Relaxed structures from a DFT study of a regular O atom near the interface of amorphous HfO2 on amorphous In3GaZn2O8

They can include metastable forms and reference structures, such as a clean host or a free molecule. Learned potentials proposed many of the starting structures, and made any amorphous part.

A reaction's end (Ga10HHf40In30O160Zn20, charge +1), relaxed in r2SCAN:
261
Lattice="11 0 0 0 11 0 0 0 26.6804" pbc="T T T"
O 4.348 5.741 0.332
In 1.733 9.256 0.285
O 5.072 0.022 0.542
O 3.486 8.261 0.731
Ga 0.84 4.087 0.758
O 10.51 5.392 0.915
In 9.631 1.837 0.966
Zn 5.063 1.891 1.107
O 0.42 7.777 1.135
O 7.002 5.303 1.434
Zn 6.912 7.395 1.437
O 7.426 9.654 1.485
O 8.862 7.342 1.584
In 9.62 9.388 1.807
O 0.578 2.616 1.921
O 0.703 10.207 1.921
In 1.869 0.956 2.024
O 1.944 5.049 2.001
In 4.862 9.508 1.976
In 3.663 6.502 2.119
Zn 7.222 0.418 2.281
In 8.884 5.265 2.34
O 3.563 2.164 2.427
Ga 0.74 6.456 2.423
O 9.236 0.406 2.487
O 6.424 2.275 2.524
Zn 5.939 4.124 2.485
O 9.137 3.2 2.764
O 5.389 7.609 2.765
O 3.13 10.408 2.951
Zn 3.026 3.798 3.314
O 2.125 7.335 3.31
O 4.598 5.021 3.481
O 5.791 10.709 3.547
O 10.51 5.911 3.674
In 1.545 9.242 3.73
Zn 4.259 0.866 3.826
O 10.27 9.082 3.9
Zn 7.755 2.43 3.976
In 10.985 3.399 3.982
O 0.692 1.28 4.248
O 7.886 5.622 4.237
In 9.95 0.125 4.518
In 5.768 6.584 4.668
In 9.238 7.372 4.679
O 1.851 3.917 4.814
O 7.282 8.095 4.883
O 8.011 0.69 4.952
In 6.641 9.944 5.328
O 3.498 1.362 5.471
O 9.781 3.659 5.641
O 7.042 3.096 5.679
O 3.845 6.908 5.699
O 1.857 9.263 5.785
Ga 8.075 4.653 5.855
In 1.539 1.233 6.214
In 2.606 5.267 6.215
O 4.743 9.713 6.342
O 6.306 5.505 6.362
O 10.682 0.06 6.513
O 9.889 7.957 6.557
Ga 3.367 8.46 6.555
Ga 4.244 0.421 6.88
Zn 5.481 3.591 6.857
In 7.618 1.433 6.963
Zn 0.314 9.185 6.972
O 7.464 10.357 7.208
O 5.554 1.573 7.407
O 8.809 5.333 7.445
O 3.804 4.22 7.5
O 1.002 5.557 7.455
In 10.566 4.002 7.656
O 2.718 0.336 7.881
O 0.846 2.291 7.919
Ga 9.133 7.074 7.939
O 9.071 2.335 8.082
Zn 6.371 6.068 8.164
O 2.884 8.093 8.316
In 10.316 0.587 8.546
O 6.324 4.082 8.791
O 7.527 7.569 8.755
O 0.502 9.764 8.86
Zn 1.449 6.733 8.957
In 7.018 9.691 9.095
Zn 2.129 1.97 9.344
O 10.41 7.037 9.281
Zn 5.398 1.31 9.406
In 4.31 4.463 9.545
In 2.632 9.848 9.492
O 4.943 10.377 9.603
O 7.267 1.176 9.683
In 8.005 3.359 9.73
O 9.055 10.03 9.723
O 10.034 4.261 9.788
O 5.275 6.433 9.801
O 3.982 2.448 9.888
O 2.643 5.653 10.22
Ga 10.511 8.805 10.252
O 10.43 1.209 10.499
O 2.308 0.477 10.734
O 1.341 8.007 10.722
Ga 9.786 5.923 10.767
In 6.993 7.078 11.007
In 3.736 7.266 10.966
In 8.525 0.563 11.227
O 1.647 2.982 11.188
O 7.989 5.271 11.155
O 6.636 9.111 11.176
O 9.156 7.67 11.325
In 10.595 3.047 11.553
O 3.526 9.172 11.637
Ga 5.134 10.142 11.567
O 8.481 2.689 11.734
Zn 0.754 0.398 11.829
In 3.555 1.928 11.928
O 4.049 4.078 12.077
In 2.034 4.811 12.093
O 10.8 9.706 12.07
O 5.43 0.896 12.241
O 10.87 5.261 12.163
O 5.322 6.791 12.511
In 1.342 8.379 12.793
Zn 8.031 4.205 12.864
O 8.086 10.725 13.043
O 10.815 1.543 13.124
In 9.11 8.805 13.088
Ga 4.992 5.114 13.221
O 2.51 6.586 13.259
O 2.599 1.013 13.571
O 5.196 9.869 13.703
O 6.395 4.114 13.794
O 10.684 7.53 13.874
O 1.231 3.966 13.975
O 7.67 7.691 14.009
Zn 5.812 8.049 13.976
Hf 6.354 0.431 14.218
Hf 10.96 5.604 14.325
Zn 3.363 10.385 14.34
O 9.204 4.571 14.352
Zn 9.742 0.735 14.597
Hf 1.166 2.053 14.671
O 2.222 8.789 14.71
O 4.295 5.286 14.962
O 5.179 1.933 15.092
Hf 3.119 6.955 15.267
O 0.469 10.991 15.332
O 8.079 0.416 15.396
Zn 8.195 6.713 15.515
O 10.389 2.413 15.635
O 4.862 7.959 15.699
Hf 5.783 3.895 15.759
O 1.464 6.007 15.872
O 2.432 2.38 16.229
O 9.913 5.923 16.193
O 5.855 10.775 16.193
O 3.097 10.748 16.301
O 7.449 2.786 16.363
Hf 9.2 3.828 16.372
O 6.931 5.442 16.381
Hf 1.319 9.829 16.647
Hf 4.348 1.208 16.861
O 7.666 7.961 17.025
Hf 5.83 8.944 17.198
Hf 7.81 0.887 17.319
O 4.627 3.417 17.345
O 2.639 8.061 17.411
O 10.847 8.215 17.399
O 0.092 4.066 17.548
Hf 0.384 6.201 17.61
O 9.557 10.667 17.627
Hf 2.035 3.302 17.918
H 1.99 7.901 18.142
O 8.665 4.66 18.185
O 5.964 1.297 18.322
O 9.217 2.053 18.271
Hf 7.112 6.023 18.35
Hf 9.081 8.81 18.33
O 5.404 7.429 18.493
O 7.283 10.061 18.516
O 1.297 10.703 18.48
O 4.585 9.948 18.564
O 3.368 1.887 18.689
O 2.111 5.202 18.65
O 0.883 2.157 19.127
Hf 10.494 0.557 19.246
O 6.02 4.803 19.33
Hf 10.037 3.652 19.445
Hf 5.248 3.009 19.455
O 10.681 5.877 19.531
O 8.386 7.192 19.482
Hf 3.812 8.22 19.552
O 1.614 7.777 19.779
O 10.053 9.489 19.991
Hf 5.967 10.794 20.044
Hf 2.514 0.695 20.123
O 6.83 2.396 20.517
Hf 1.562 5.805 20.619
O 3.697 6.519 20.64
O 4.528 1.056 20.747
O 9.828 1.952 20.723
O 8.702 4.506 20.716
O 2.769 9.765 20.809
O 0.647 0.2 21.02
O 0.496 4.01 21.032
O 5.138 9.08 20.972
O 4.317 3.7 21.153
Hf 9.312 6.346 21.168
Hf 0.74 9.097 21.218
O 7.393 10.674 21.389
O 2.307 1.951 21.733
O 0.135 7.003 21.856
Hf 7.503 3.467 21.998
Hf 0.323 2.17 22.103
O 8.045 7.618 22.093
Hf 4.423 5.502 22.255
O 6.438 5.196 22.399
O 2.276 5.656 22.519
Hf 4.162 2.168 22.676
Hf 3.924 9.179 22.674
Hf 8.236 9.529 22.678
O 10.249 9.401 22.806
O 1.99 8.577 22.852
O 8.893 5.377 23.078
O 4.213 0.075 23.155
O 6.203 2.362 23.264
O 8.914 2.621 23.283
O 4.817 7.384 23.287
O 4.039 4.059 23.639
O 0.619 0.685 23.738
O 0.45 3.268 23.828
Hf 7.284 6.588 23.817
Hf 1.368 6.867 23.833
O 7.298 8.647 24.274
O 8.637 10.922 24.262
O 3.227 1.864 24.593
Hf 9.735 4.217 24.563
Hf 7.542 1.703 24.694
Hf 10.529 10.253 24.708
O 6.151 0.19 24.943
O 10.953 5.913 24.914
O 3.777 9.222 24.88
O 5.774 5.796 25.005
O 2.823 6.304 25.044
Hf 4.143 0.151 25.305
Hf 1.183 1.9 25.289
O 0.605 8.506 25.253
O 8.052 3.512 25.498
O 8.433 6.249 25.492
Hf 3.865 4.305 25.613
Hf 4.504 7.38 25.609
Hf 7.302 9.889 26.089
O 10.855 0.568 26.217
O 10.605 3.124 26.206
O 9.306 9.15 26.227
O 2.172 3.519 26.3
Zn 6.763 4.678 26.316
O 5.303 3.139 26.358
Hf 10.05 7.116 26.365
O 2.391 0.317 26.529
O 6.061 8.288 26.562
O 7.944 0.963 26.651

A reaction's end (Ga10HHf40In30O160Zn20, charge +1), relaxed in HSE06:
261
Lattice="11 0 0 0 11 0 0 0 26.6804" pbc="T T T"
O 4.335 5.779 0.329
In 1.717 9.25 0.287
O 5.072 0.018 0.521
O 3.476 8.289 0.715
Ga 0.824 4.095 0.759
O 10.492 5.403 0.909
In 9.623 1.849 0.976
Zn 5.086 1.883 1.113
O 0.401 7.792 1.128
O 7.027 5.313 1.436
Zn 6.897 7.398 1.441
O 7.419 9.692 1.494
O 8.849 7.368 1.566
In 9.601 9.408 1.809
In 1.889 0.955 1.95
O 0.597 2.607 1.914
O 0.692 10.223 1.903
O 1.933 5.08 1.969
In 4.849 9.525 1.971
In 3.658 6.529 2.113
Zn 7.218 0.414 2.369
O 3.562 2.157 2.425
In 8.896 5.283 2.357
Ga 0.734 6.475 2.416
O 9.236 0.423 2.49
O 6.446 2.29 2.526
Zn 5.946 4.138 2.47
O 9.17 3.221 2.768
O 5.371 7.633 2.764
O 3.106 10.417 2.915
Zn 3.024 3.821 3.268
O 2.12 7.377 3.267
O 4.601 5.043 3.448
O 5.75 10.707 3.568
O 10.488 5.986 3.658
In 1.522 9.265 3.701
Zn 4.198 0.855 3.849
O 10.245 9.106 3.889
Zn 7.777 2.459 3.983
In 0.004 3.355 4.004
O 7.889 5.631 4.241
O 0.657 1.28 4.302
In 9.929 0.125 4.53
In 5.751 6.589 4.669
In 9.219 7.396 4.675
O 1.848 3.994 4.752
O 7.992 0.682 4.937
O 7.263 8.104 4.864
In 6.612 9.936 5.336
O 3.452 1.315 5.508
O 9.792 3.67 5.633
O 7.06 3.101 5.687
O 3.814 6.906 5.671
O 1.831 9.303 5.746
Ga 8.083 4.661 5.856
In 2.593 5.257 6.216
In 1.514 1.106 6.253
O 4.723 9.704 6.33
O 6.312 5.521 6.351
O 10.636 0.015 6.527
Ga 3.334 8.465 6.514
O 9.887 7.911 6.553
Ga 4.24 0.401 6.913
In 7.61 1.425 6.95
Zn 5.5 3.594 6.87
Zn 0.302 9.154 6.976
O 7.432 10.36 7.205
O 5.553 1.567 7.393
O 3.827 4.254 7.488
O 8.812 5.295 7.454
O 1.01 5.495 7.477
In 10.569 3.954 7.657
O 2.722 0.276 7.917
O 0.838 2.231 7.915
Ga 9.145 7.027 7.941
O 9.07 2.296 8.065
Zn 6.358 6.05 8.169
O 2.809 8.096 8.244
In 10.292 0.562 8.56
O 7.535 7.542 8.74
O 6.329 4.077 8.803
O 0.468 9.749 8.862
Zn 1.472 6.702 8.967
In 7.029 9.646 9.084
Zn 2.134 1.91 9.345
O 10.409 7.004 9.287
Zn 5.417 1.312 9.403
In 4.303 4.456 9.53
In 2.606 9.767 9.523
O 5.015 10.376 9.573
O 7.283 1.241 9.72
In 8.014 3.344 9.736
O 9.03 10.023 9.733
O 10.027 4.217 9.783
O 5.261 6.413 9.827
O 3.984 2.446 9.884
O 2.659 5.638 10.237
Ga 10.498 8.781 10.25
O 10.419 1.174 10.512
O 2.32 0.427 10.739
O 1.337 8.023 10.702
Ga 9.787 5.882 10.762
In 6.997 7.038 10.976
In 3.766 7.171 11.125
In 8.514 0.563 11.238
O 1.644 2.943 11.174
O 7.998 5.248 11.157
O 6.648 9.059 11.165
O 9.155 7.638 11.319
Ga 5.163 10.118 11.523
In 10.607 3.004 11.56
O 3.577 9.135 11.559
Zn 0.751 0.357 11.824
O 8.514 2.684 11.757
In 3.56 1.903 11.912
O 4.041 4.045 12.114
In 2.036 4.762 12.084
O 10.872 5.217 12.148
O 10.799 9.662 12.076
O 5.426 0.865 12.228
O 5.403 6.733 12.543
In 1.32 8.301 12.775
Zn 8.019 4.182 12.882
O 8.074 10.697 13.029
O 10.836 1.487 13.146
In 9.116 8.78 13.066
O 2.598 6.577 13.153
Ga 4.964 5.085 13.271
O 2.631 1.002 13.565
O 5.22 9.852 13.697
O 6.382 4.084 13.812
O 1.227 3.905 13.926
O 10.695 7.473 13.852
Zn 5.867 8.037 13.963
O 7.728 7.752 14.107
Hf 6.373 0.411 14.199
Hf 10.957 5.547 14.309
Zn 3.384 10.361 14.3
O 9.186 4.561 14.391
O 2.244 8.763 14.642
Zn 9.796 0.699 14.665
Hf 1.194 2.017 14.664
O 4.318 5.295 15.014
O 5.216 1.915 15.113
Hf 3.137 6.998 15.344
O 8.091 0.447 15.389
O 0.499 10.925 15.392
O 10.44 2.416 15.648
Zn 8.265 6.702 15.556
O 4.912 7.964 15.682
Hf 5.805 3.894 15.774
O 1.485 5.876 15.751
O 2.455 2.344 16.234
O 9.992 5.927 16.211
O 5.9 10.773 16.209
O 3.148 10.702 16.28
O 7.476 2.801 16.397
Hf 9.249 3.828 16.4
O 6.945 5.446 16.389
Hf 1.423 9.739 16.656
Hf 4.361 1.197 16.858
O 7.671 7.933 17.078
O 2.484 7.812 17.233
Hf 5.846 8.938 17.182
Hf 7.796 0.903 17.309
O 4.63 3.393 17.349
Hf 0.598 6.271 17.537
O 10.853 8.227 17.535
O 0.145 4.095 17.573
O 9.49 10.668 17.679
Hf 2.058 3.295 17.906
O 9.262 2.075 18.236
O 8.66 4.66 18.195
O 5.964 1.284 18.341
Hf 7.113 6.011 18.348
Hf 9.045 8.808 18.388
O 5.345 7.424 18.462
O 4.524 9.931 18.516
O 7.24 10.03 18.541
O 1.308 10.657 18.487
O 3.377 1.873 18.688
O 2.15 5.191 18.692
H 0.913 8.199 18.999
O 0.916 2.136 19.117
Hf 10.506 0.578 19.218
O 5.974 4.826 19.311
Hf 10.048 3.68 19.425
Hf 3.735 8.207 19.426
Hf 5.246 3.011 19.456
O 10.706 5.909 19.501
O 8.345 7.194 19.524
O 1.488 7.882 19.731
O 10.054 9.49 20.029
Hf 5.917 10.745 20.032
Hf 2.504 0.7 20.119
O 6.828 2.473 20.527
Hf 1.495 5.761 20.633
O 4.521 1.061 20.74
O 9.843 1.968 20.694
O 8.725 4.523 20.716
O 3.544 6.62 20.665
O 2.716 9.762 20.821
O 5.072 9.052 20.899
O 0.624 0.234 21.03
O 0.502 4.008 21.024
O 4.279 3.72 21.139
Hf 9.307 6.365 21.157
Hf 0.673 9.194 21.353
O 7.314 10.653 21.406
O 2.294 1.95 21.735
O 0.13 7.02 21.857
Hf 7.495 3.526 22.013
Hf 0.305 2.167 22.106
O 8.075 7.641 22.128
Hf 4.374 5.516 22.23
O 6.398 5.242 22.379
O 2.232 5.632 22.533
Hf 3.903 9.17 22.627
Hf 4.156 2.18 22.666
Hf 8.189 9.554 22.709
O 10.219 9.434 22.848
O 1.965 8.586 22.882
O 4.204 0.069 23.133
O 8.848 5.364 23.065
O 6.195 2.396 23.258
O 8.904 2.637 23.281
O 4.786 7.385 23.254
O 4.041 4.083 23.633
O 0.581 0.699 23.741
O 0.429 3.279 23.824
Hf 7.26 6.606 23.808
Hf 1.358 6.865 23.843
O 7.242 8.671 24.276
O 8.614 10.94 24.266
O 3.212 1.864 24.569
Hf 9.715 4.238 24.567
Hf 7.533 1.729 24.684
O 3.779 9.226 24.849
Hf 10.495 10.28 24.759
O 6.135 0.229 24.939
O 10.934 5.931 24.912
O 5.761 5.828 25.009
O 2.821 6.323 25.044
Hf 4.129 0.148 25.276
Hf 1.17 1.929 25.273
O 0.575 8.529 25.264
O 8.027 3.54 25.478
O 8.425 6.27 25.465
Hf 3.853 4.345 25.611
Hf 4.499 7.412 25.609
Hf 7.269 9.934 26.112
O 10.856 0.601 26.227
O 10.586 3.138 26.208
O 9.277 9.178 26.232
O 2.155 3.541 26.281
Zn 6.748 4.7 26.319
O 5.269 3.187 26.396
Hf 10.023 7.133 26.376
O 2.383 0.309 26.508
O 7.953 0.994 26.629
O 6.047 8.315 26.579

A reaction's end (Ga10HHf40In30O160Zn20, charge +1), relaxed in HSE06:
261
Lattice="11 0 0 0 11 0 0 0 26.6804" pbc="T T T"
O 4.331 5.771 0.341
In 1.711 9.239 0.284
O 5.05 0.017 0.535
O 3.47 8.279 0.727
Ga 0.822 4.076 0.759
O 10.494 5.388 0.917
In 9.629 1.826 0.968
Zn 5.067 1.879 1.118
O 0.398 7.78 1.128
O 7.021 5.302 1.437
Zn 6.894 7.388 1.437
O 7.421 9.671 1.486
O 8.847 7.353 1.57
In 9.603 9.395 1.804
O 0.59 2.59 1.912
O 0.689 10.211 1.906
In 1.887 0.943 1.952
O 1.93 5.063 1.973
In 4.843 9.517 1.974
In 3.653 6.521 2.123
Zn 7.211 0.408 2.332
O 3.553 2.151 2.434
In 8.889 5.271 2.357
Ga 0.727 6.459 2.413
O 9.229 0.41 2.486
O 6.439 2.284 2.522
Zn 5.935 4.131 2.468
O 9.167 3.21 2.772
O 5.37 7.625 2.766
O 3.103 10.407 2.927
Zn 3.018 3.813 3.278
O 2.11 7.359 3.276
O 4.596 5.036 3.457
O 5.756 10.704 3.56
O 10.484 5.972 3.661
In 1.518 9.251 3.703
Zn 4.201 0.847 3.848
O 10.243 9.1 3.89
Zn 7.766 2.447 3.976
In 10.996 3.356 4.003
O 7.886 5.632 4.242
O 0.653 1.282 4.3
In 9.929 0.122 4.523
In 5.752 6.587 4.67
In 9.218 7.391 4.673
O 1.841 3.985 4.763
O 7.994 0.681 4.941
O 7.262 8.102 4.875
In 6.616 9.94 5.331
O 3.454 1.322 5.505
O 9.792 3.675 5.639
O 7.058 3.102 5.683
O 3.816 6.909 5.677
O 1.831 9.298 5.749
Ga 8.084 4.66 5.854
In 1.513 1.122 6.246
In 2.591 5.261 6.214
O 4.724 9.711 6.329
O 6.311 5.518 6.352
O 10.636 0.024 6.524
Ga 3.337 8.47 6.518
O 9.888 7.915 6.551
Ga 4.241 0.409 6.908
In 7.614 1.433 6.946
Zn 5.498 3.6 6.869
Zn 0.298 9.164 6.971
O 7.43 10.369 7.206
O 5.555 1.574 7.392
O 3.824 4.26 7.49
O 8.809 5.303 7.454
O 1.01 5.505 7.478
In 10.567 3.964 7.656
O 2.722 0.289 7.911
O 0.836 2.243 7.912
Ga 9.15 7.033 7.94
O 9.066 2.307 8.07
Zn 6.368 6.056 8.165
O 2.821 8.107 8.255
In 10.293 0.575 8.557
O 7.541 7.549 8.742
O 6.33 4.088 8.808
O 0.467 9.76 8.859
Zn 1.47 6.717 8.961
In 7.031 9.654 9.08
Zn 2.135 1.926 9.337
O 10.412 7.018 9.291
Zn 5.42 1.321 9.397
In 4.305 4.469 9.53
In 2.602 9.788 9.516
O 5.014 10.386 9.573
O 7.282 1.259 9.733
In 8.013 3.356 9.744
O 9.03 10.038 9.732
O 10.028 4.234 9.786
O 5.265 6.428 9.818
O 3.986 2.457 9.875
O 2.662 5.66 10.238
Ga 10.494 8.798 10.248
O 10.421 1.19 10.509
O 2.319 0.444 10.735
O 1.346 8.042 10.7
Ga 9.791 5.898 10.77
In 6.999 7.049 10.972
In 3.77 7.203 11.094
In 8.521 0.578 11.24
O 1.648 2.965 11.165
O 8.002 5.264 11.165
O 6.651 9.068 11.158
O 9.16 7.654 11.325
Ga 5.173 10.131 11.519
In 10.612 3.022 11.553
O 3.58 9.155 11.576
Zn 0.752 0.375 11.821
O 8.522 2.702 11.769
In 3.565 1.922 11.9
O 4.043 4.065 12.097
In 2.033 4.784 12.08
O 10.795 9.679 12.072
O 5.423 0.875 12.231
O 10.87 5.239 12.162
O 5.389 6.752 12.534
In 1.315 8.324 12.766
Zn 8.05 4.207 12.897
O 8.076 10.704 13.025
O 10.844 1.511 13.143
In 9.114 8.791 13.074
O 2.562 6.586 13.182
Ga 4.978 5.094 13.25
O 2.636 1.027 13.551
O 5.247 9.854 13.692
O 6.396 4.103 13.798
O 1.239 3.934 13.921
O 10.705 7.504 13.877
Zn 5.871 8.034 13.973
O 7.734 7.758 14.121
Hf 6.388 0.42 14.198
Zn 3.41 10.377 14.222
Hf 10.971 5.579 14.34
O 9.188 4.619 14.424
O 2.257 8.798 14.617
Zn 9.807 0.746 14.671
Hf 1.205 2.055 14.653
O 4.319 5.299 14.991
O 5.238 1.933 15.102
Hf 3.111 6.982 15.304
O 8.1 0.492 15.378
O 0.507 10.957 15.385
O 10.459 2.464 15.641
Zn 8.281 6.723 15.583
O 4.868 7.967 15.664
Hf 5.814 3.915 15.76
O 1.494 5.848 15.791
O 2.465 2.353 16.23
O 3.208 10.733 16.222
O 5.923 10.787 16.219
O 10.021 5.985 16.258
O 7.485 2.826 16.395
Hf 9.257 3.863 16.427
O 6.942 5.463 16.387
Hf 1.526 9.8 16.587
Hf 4.391 1.241 16.852
O 7.615 7.946 17.089
O 2.407 7.831 17.186
Hf 5.755 8.93 17.19
Hf 7.775 0.936 17.3
O 4.654 3.394 17.338
O 0.149 4.112 17.593
Hf 0.656 6.268 17.618
O 10.807 8.267 17.655
O 9.402 10.662 17.706
Hf 2.047 3.287 17.907
O 9.271 2.09 18.211
O 8.639 4.671 18.211
O 5.953 1.284 18.342
Hf 7.067 6.007 18.355
O 5.282 7.405 18.445
O 1.29 10.642 18.44
H 0.317 8.492 18.469
Hf 8.843 8.852 18.487
O 4.454 9.909 18.531
O 7.146 10.004 18.578
O 3.378 1.881 18.686
O 2.169 5.18 18.696
O 0.915 2.115 19.103
Hf 10.495 0.569 19.201
O 5.959 4.811 19.33
Hf 10.043 3.68 19.441
Hf 5.237 2.998 19.473
O 10.681 5.875 19.517
Hf 3.631 8.17 19.457
O 8.29 7.173 19.554
O 1.496 7.774 19.761
O 10.018 9.476 20.021
Hf 2.489 0.683 20.101
Hf 5.856 10.707 20.07
O 6.815 2.448 20.537
O 4.496 1.05 20.745
O 9.838 1.94 20.679
O 8.707 4.49 20.733
Hf 1.513 5.793 20.653
O 3.598 6.553 20.667
O 2.707 9.739 20.793
O 5.04 9.02 20.919
O 0.623 0.193 20.989
O 0.492 3.989 21.024
O 4.286 3.694 21.165
Hf 9.295 6.328 21.175
Hf 0.7 9.1 21.258
O 7.301 10.611 21.392
O 2.285 1.923 21.726
O 0.106 6.983 21.889
Hf 7.475 3.5 22.026
Hf 0.302 2.144 22.089
O 8.061 7.611 22.132
Hf 4.377 5.495 22.254
O 6.397 5.221 22.4
O 2.238 5.635 22.546
Hf 3.888 9.147 22.645
Hf 4.14 2.157 22.676
Hf 8.2 9.527 22.699
O 10.22 9.405 22.819
O 1.956 8.564 22.859
O 4.205 0.045 23.137
O 8.844 5.346 23.078
O 6.181 2.365 23.27
O 8.891 2.611 23.279
O 4.782 7.374 23.281
O 0.586 0.679 23.726
O 4.024 4.054 23.651
O 0.418 3.251 23.817
Hf 7.256 6.588 23.823
Hf 1.345 6.859 23.853
O 7.26 8.649 24.28
O 8.614 10.915 24.26
O 3.2 1.83 24.572
Hf 9.714 4.21 24.564
Hf 7.529 1.701 24.687
Hf 10.507 10.252 24.718
O 6.134 0.198 24.949
O 10.925 5.908 24.918
O 3.753 9.21 24.863
O 5.75 5.807 25.017
O 2.808 6.308 25.058
Hf 4.125 0.128 25.287
Hf 1.163 1.905 25.268
O 0.582 8.506 25.257
O 8.023 3.515 25.478
O 8.415 6.25 25.482
Hf 3.843 4.337 25.623
Hf 4.489 7.395 25.617
Hf 7.286 9.903 26.101
O 10.847 0.576 26.205
O 10.583 3.121 26.209
O 9.289 9.155 26.226
O 2.149 3.517 26.282
Zn 6.747 4.679 26.321
O 5.26 3.178 26.405
Hf 10.02 7.113 26.378
O 2.375 0.294 26.516
O 7.951 0.971 26.633
O 6.042 8.303 26.573
